Relaxed point defects in TaAgAu2Te4 (P4/n)

Each is one defect in a periodic cell, named by the atoms that it adds and removes. Nearby atoms may have rearranged, and its site needn't be the most stable one. Unless it was free, the lattice is the bulk crystal's, which may come from another functional.

One interstitial H atom (Ag6Au12HTa6Te24, charge +1), loosely relaxed in r2SCAN+rVV10:
49
Lattice="9.7991 0 0 0 9.7991 0 0 0 18.8627" pbc="T T T"
Au 2.232 8.455 0.622
Te 7.344 9.622 0.811
Te 4.879 2.276 1.24
Au 6.69 6.686 1.198
Te 4.016 6.64 1.466
H 8.186 7.037 1.714
Te 1.751 0.912 2
Ag 9.003 0.234 2.909
Ag 4.233 4.287 3.039
Te 0.091 7.587 4.238
Te 6.357 5.511 4.599
Te 2.214 4.337 4.902
Te 8.146 1.517 5.092
Au 0.852 2.198 5.654
Au 1.97 6.86 6.009
Au 6.575 3.351 6.124
Au 7.889 7.113 6.105
Ta 9.697 9.365 6.247
Ta 4.355 5.042 6.389
Te 2.314 0.461 6.969
Te 3.936 7.263 7.76
Te 4.755 2.947 7.973
Te 8.104 8.679 8.231
Ag 0.723 0.181 9.184
Ag 4.517 5.228 9.52
Te 7.025 5.473 10.731
Te 1.549 7.925 10.84
Te 0.107 2.227 10.906
Te 2.689 4.698 11.52
Ta 0.926 0.131 12.406
Ta 5.129 5.009 12.533
Au 8.185 1.419 12.702
Au 6.993 7.147 12.742
Au 3.485 2.588 12.834
Au 3.235 8.12 12.867
Te 6.115 2.762 13.684
Te 8.672 8.872 13.839
Te 2.79 0.557 14.362
Te 4.954 6.881 14.493
Ag 0.475 0.166 15.798
Ag 5.536 4.33 15.816
Te 2.958 4.499 16.925
Te 9.728 2.46 17.187
Te 0.5 7.864 17.593
Te 7.264 5.02 17.868
Ta 0.004 0.366 18.821
Au 7.395 2.43 18.769
Au 2.31 2.608 18.766
Ta 4.8 4.587 18.784

One interstitial H atom (Ag6Au12HTa6Te24, charge -1), loosely relaxed in r2SCAN+rVV10:
49
Lattice="9.7991 0 0 0 9.7991 0 0 0 18.8627" pbc="T T T"
Ta 9.238 9.28 0.053
Au 7.925 4.099 0.185
Au 0.154 2.335 0.259
Au 6.786 7.385 0.296
H 9.71 4.064 0.4
Te 1.809 0.403 0.944
Te 4.151 7.046 1.302
Te 5.976 2.962 1.656
Te 7.496 9.118 2.121
Ag 4.937 5.071 3.082
Ag 0.206 9.776 3.113
Te 7.197 5.926 4.509
Te 9.743 2.301 4.612
Te 2.92 4.621 4.895
Te 0.941 7.806 4.89
Au 7.667 3.576 5.659
Ta 0.386 0.24 6.22
Ta 5.193 5.03 6.198
Au 3.544 2.679 6.553
Au 6.746 7.347 6.691
Au 2.691 8.445 6.754
Te 7.898 9.579 7.455
Te 6.042 2.846 7.628
Te 4.46 6.928 8.003
Te 2.268 0.915 8.083
Ag 4.902 4.581 9.434
Ag 9.759 9.685 9.437
Te 7.035 5.564 10.954
Te 9.489 2.103 11.073
Te 2.767 4.156 11.094
Te 0.68 7.58 11.059
Au 7.387 3.228 12.184
Ta 4.937 4.651 12.54
Ta 0.098 9.738 12.532
Au 3.297 2.265 12.873
Au 2.384 8.157 12.998
Au 6.399 7.015 13.071
Te 7.608 9.242 13.71
Te 5.722 2.505 14.084
Te 4.071 6.563 14.252
Te 1.943 0.572 14.443
Ag 4.877 4.431 15.822
Ag 9.437 9.301 15.776
Te 7.008 5.683 17.107
Te 7.975 1.2 17.386
Te 0.375 7.228 17.435
Te 3.103 3.503 17.643
Au 2.547 6.028 18.283
Ta 5.089 4.836 18.861
